Relaxed structures from a DFT study of the aqueous equilibrium [CuF(H2O)5]⁺ ⇌ [CuF(OH)(H2O)3] + H2O + H⁺

They can include metastable forms and fragments. Learned potentials proposed many of the starting structures.

A dissolved species (1 Cu, 1 F, 10 H and 5 O atoms, charge +1, doublet), relaxed in B3LYP-D4 in a continuum of water:
17
pbc="F F F"
Cu -0.182 0.077 -0.224
F -1.562 -0.081 -1.472
O 0.983 1.09 -1.634
O 0.802 -1.965 -0.81
O 1.346 0.243 1.086
O -0.839 2.16 0.615
O -1.39 -0.81 1.237
H 1.541 -0.572 1.578
H -0.812 2.842 -0.075
H 0.209 -2.457 -1.399
H 0.636 0.936 -2.529
H -2.068 -1.368 0.821
H 0.939 -2.557 -0.054
H -1.764 2.146 0.909
H -0.915 -1.396 1.85
H 1.171 0.921 1.761
H 1.906 0.79 -1.661

A dissolved species (1 Cu, 1 F, 8 H and 4 O atoms, charge +1, doublet), relaxed in B3LYP-D4 in a continuum of water:
14
pbc="F F F"
Cu 0.35 -0.212 0.19
F 1.05 -1.926 0.398
O -0.24 1.7 0.004
O -1.6 -0.856 -0.73
O -0.283 -0.238 2.131
O 1.529 0.086 -1.448
H -0.027 0.54 2.655
H -1.82 -0.376 -1.545
H 1.086 0.511 -2.203
H 0.482 2.347 0.075
H 0.096 -1.005 2.593
H 1.877 -0.757 -1.786
H -0.907 1.979 0.654
H -1.592 -1.792 -0.987

A dissolved species (1 Cu, 1 F, 6 H and 3 O atoms, charge +1, doublet), relaxed in B3LYP-D4 in a continuum of water:
11
pbc="F F F"
Cu 0.022 -0.353 -0.278
F -0.492 -1.837 -1.253
O -0.389 0.81 -1.841
O 0.6 -1.524 1.226
O 0.619 1.237 0.744
H 0.417 -1.204 2.127
H -0.973 0.36 -2.476
H 0.196 2.085 0.52
H 0.592 1.169 1.715
H -0.804 1.67 -1.65
H 0.21 -2.413 1.167

A dissolved species (1 Cu, 1 F, 10 H and 5 O atoms, charge +1, doublet), relaxed in B3LYP-D4 in a continuum of water:
17
pbc="F F F"
Cu -0.257 0.045 -0.236
F -1.598 -0.278 -1.495
O 0.899 0.987 -1.703
O 0.844 -1.995 -0.583
O 1.226 0.394 1.091
O -1.098 2.144 0.363
O -1.439 -0.813 1.26
H 1.581 -0.422 1.484
H -0.42 2.838 0.359
H 1.256 -2.006 -1.461
H 0.624 0.702 -2.59
H -2.183 -1.291 0.857
H 0.202 -2.722 -0.607
H -1.457 2.157 1.264
H -0.974 -1.471 1.804
H 0.944 0.947 1.839
H 1.848 0.783 -1.647

A dissolved species (1 Cu, 1 F, 8 H and 4 O atoms, charge +1, doublet), relaxed in B3LYP-D4 in a continuum of water:
14
pbc="F F F"
Cu -0.374 -0.376 0.035
F -0.586 -1.873 1.12
O 1.322 0.546 1.204
O 0.676 -1.487 -1.316
O -1.881 0.568 1.037
O -0.4 1.134 -1.287
H 2.049 0.872 0.649
H 1.737 -0.094 1.804
H 1.013 -2.301 -0.905
H 1.452 -1.046 -1.703
H -2.312 -0.056 1.646
H -2.592 0.917 0.472
H 0.372 1.18 -1.877
H -0.474 2.015 -0.881

A dissolved species with 12 outer waters (1 Cu, 1 F, 34 H and 17 O atoms, charge +1, doublet), relaxed in B3LYP-D4 in a continuum of water:
53
pbc="F F F"
Cu -0.497 0.211 -0.472
F -2.178 0.31 -1.487
O 0.576 0.244 -2.192
O -0.451 -2.266 -0.632
O 1.23 0.122 0.516
O -0.396 2.603 -0.374
O -1.529 0.053 1.278
H 1.379 -0.682 1.079
H -1.049 2.893 -1.052
H -1.203 -2.464 -1.228
H 0.058 -0.045 -2.993
H -2.507 0.031 1.1
H -0.698 -2.551 0.271
H -0.771 2.829 0.501
H -1.298 -0.817 1.707
H 1.384 0.886 1.132
H 1.267 -0.452 -2.092
O 2.896 0.177 3.742
H 2.568 0.943 3.216
H 3.858 0.286 3.778
O 3.614 -2.98 0.401
H 4.482 -2.55 0.369
H 3.132 -2.651 -0.397
O -2.398 -2.065 -2.612
H -3.29 -2.418 -2.747
H -2.508 -1.176 -2.197
O -0.686 -0.759 -4.356
H -1.373 -1.311 -3.915
H -1.181 -0.123 -4.894
O 2.032 -2.087 -1.684
H 1.143 -2.318 -1.311
H 2.13 -2.636 -2.477
O -4.066 0.077 0.374
H -4.543 0.9 0.558
H -3.572 0.241 -0.461
O -0.989 2.528 2.363
H -1.273 1.604 2.172
H -1.587 2.866 3.046
O -2.188 2.797 -2.461
H -2.323 1.855 -2.208
H -3.048 3.224 -2.327
O 2.119 3.665 -0.094
H 1.228 3.319 -0.345
H 2.739 3.222 -0.692
O 1.898 -1.875 2.22
H 2.351 -1.226 2.813
H 2.591 -2.305 1.661
O 1.731 2.178 2.212
H 2.011 2.791 1.492
H 0.796 2.416 2.411
O -0.739 -2.358 2.131
H -1.11 -2.878 2.86
H 0.234 -2.278 2.298

A dissolved species (1 Cu, 1 F, 5 H and 3 O atoms, doublet), relaxed in B3LYP-D4 in a continuum of water:
10
pbc="F F F"
Cu -0.079 0.097 0.186
F 0.183 -0.02 2.041
O -0.413 0.155 -1.655
O 1.846 0.76 0.033
O -2.037 -0.428 0.485
H -2.15 -1.025 1.244
H 2.353 0.495 0.819
H 0.381 0.42 -2.142
H 2.346 0.43 -0.733
H -2.43 -0.885 -0.278

A dissolved species (1 Cu, 1 F, 7 H and 4 O atoms, doublet), relaxed in B3LYP-D4 in a continuum of water:
13
pbc="F F F"
Cu 0.077 -0.138 0.469
F 1.027 1.25 1.335
O -0.558 1.292 -1.281
O -0.858 -1.658 -0.145
O -1.559 0.326 1.694
O 1.896 -0.735 -0.388
H 0.21 1.739 -1.671
H -0.931 0.769 -2.009
H -0.312 -2.155 -0.772
H -2.032 -0.462 2.01
H -1.263 0.791 2.494
H 1.814 -1.054 -1.302
H 2.49 0.034 -0.433

A dissolved species (1 Cu, 1 F, 9 H and 5 O atoms, doublet), relaxed in B3LYP-D4 in a continuum of water:
16
pbc="F F F"
Cu 0.048 0.028 -0.174
F -1.157 0.97 -1.292
O 1.347 -0.306 -1.906
O 1.301 -0.902 0.902
O -1.307 0.423 1.502
O 1.174 2.09 0.208
O -1.16 -1.951 -0.656
H 1.778 -1.173 -1.839
H 0.82 -0.35 -2.72
H 0.858 -1.231 1.697
H -1.905 1.126 1.201
H -0.837 0.802 2.263
H 0.529 2.803 0.34
H 1.646 2.03 1.053
H -2.114 -1.774 -0.642
H -1.02 -2.585 0.065

A dissolved species (1 Cu, 1 F, 7 H and 4 O atoms, doublet), relaxed in B3LYP-D4 in a continuum of water:
13
pbc="F F F"
Cu 0.213 0.04 -0.445
F -1.066 0.628 -1.709
O -1.463 -0.574 1.081
O 1.671 -0.55 0.6
O 0.385 2.03 0.184
O 0.241 -1.806 -1.436
H 1.955 0.148 1.208
H 0.518 2.13 1.141
H 1.13 -2.195 -1.479
H -1.054 -0.822 1.925
H -0.441 2.501 -0.015
H -0.048 -1.704 -2.358
H -2.04 0.175 1.302

A dissolved species (1 Cu, 1 F, 5 H and 3 O atoms, doublet), relaxed in B3LYP-D4 in a continuum of water:
10
pbc="F F F"
Cu -0.128 0.301 0.426
F -1.234 0.195 1.953
O -0.127 -1.73 0.404
O 0.021 2.174 0.384
O 1.081 0.199 -1.212
H -0.219 -2.167 -0.46
H -0.856 -2.063 0.954
H -0.506 2.528 1.116
H 1.12 1.041 -1.696
H 0.848 -0.478 -1.87

A dissolved species with 12 outer waters (1 Cu, 1 F, 33 H and 17 O atoms, doublet), relaxed in B3LYP-D4 in a continuum of water:
52
pbc="F F F"
Cu -0.118 -0.592 -0.436
F -1.474 -0.358 -1.801
O 1.086 -1.579 -1.768
O 1.107 -1.18 0.945
O -1.469 0.056 0.925
O 0.971 1.44 -0.95
O -1.422 -4.142 -0.307
H 1.344 -2.423 -1.335
H 0.677 -1.841 -2.637
H 0.73 -1.005 1.826
H -1.793 0.987 0.724
H -1.089 0.066 1.845
H 0.683 2.188 -0.376
H 1.867 1.221 -0.617
H -1.885 -3.517 0.297
H -0.463 -4.017 -0.133
O 0.979 1.861 4.437
H 1.547 2.167 3.687
H 0.379 2.601 4.617
O -2.19 2.114 -2.37
H -1.364 2.459 -2.773
H -1.974 1.163 -2.203
O -2.26 -2.776 -2.577
H -1.951 -3.331 -1.821
H -2.081 -1.854 -2.272
O -0.035 -2.411 -4.083
H -0.886 -2.68 -3.648
H 0.377 -3.236 -4.38
O 2.466 2.599 2.265
H 3.245 3.157 2.412
H 2.775 1.833 1.71
O -2.182 2.541 0.348
H -2.207 2.496 -0.642
H -1.327 2.977 0.553
O 3.049 0.523 0.646
H 2.368 -0.213 0.806
H 3.915 0.098 0.56
O -0.293 -0.237 3.304
H 0.134 0.532 3.767
H -0.794 -0.717 3.979
O 0.412 2.625 -3.362
H 0.742 2.196 -2.536
H 0.787 3.518 -3.347
O -2.895 -2.323 1.217
H -3.773 -2.288 0.807
H -2.511 -1.43 1.069
O 1.311 -3.624 0.08
H 2.03 -4.158 0.446
H 1.299 -2.753 0.588
O 0.39 3.551 0.768
H 1.144 3.309 1.362
H 0.621 4.409 0.384

A dissolved species with 12 outer waters (1 Cu, 1 F, 31 H and 16 O atoms, doublet), relaxed in B3LYP-D4 in a continuum of water:
49
pbc="F F F"
Cu 0.352 0.247 -0.213
F 1.344 1.567 0.823
O -1.278 1.738 -1.191
O -0.415 -1.315 -1.053
O -0.757 -0.052 1.445
O 1.737 0.522 -1.658
H -0.813 2.061 -1.99
H -1.965 1.1 -1.487
H 0.046 -1.48 -1.888
H -1.658 -0.47 1.312
H -0.921 0.804 1.929
H 1.981 -0.297 -2.163
H 1.454 1.234 -2.281
O -1.236 2.264 2.725
H -2.069 2.218 3.218
H -1.405 2.902 1.988
O 2.823 -2.521 0.084
H 1.931 -2.86 0.318
H 2.938 -1.701 0.615
O 1.202 3.925 -0.391
H 1.343 3.064 0.074
H 0.296 4.17 -0.114
O 0.732 2.76 -2.804
H 0.953 3.277 -3.593
H 0.962 3.321 -2.016
O -2.239 -3.69 1.701
H -2.71 -4.436 1.301
H -1.362 -3.662 1.241
O -1.511 3.831 0.496
H -1.582 3.09 -0.159
H -2.288 4.392 0.354
O 0.152 -3.436 0.362
H 0.173 -4.179 -0.259
H -0.096 -2.629 -0.2
O 2.442 -1.899 -2.54
H 2.651 -2.168 -1.606
H 3.278 -1.974 -3.025
O 1.029 -1.453 3.135
H 1.853 -1.081 2.759
H 0.332 -1.031 2.59
O -2.85 -0.518 -1.548
H -3.23 -0.901 -2.352
H -1.927 -0.918 -1.445
O -3.156 -1.159 1.134
H -2.924 -2.109 1.277
H -3.248 -1.045 0.162
O 3.108 -0.211 1.657
H 2.556 0.558 1.366
H 3.97 0.151 1.911
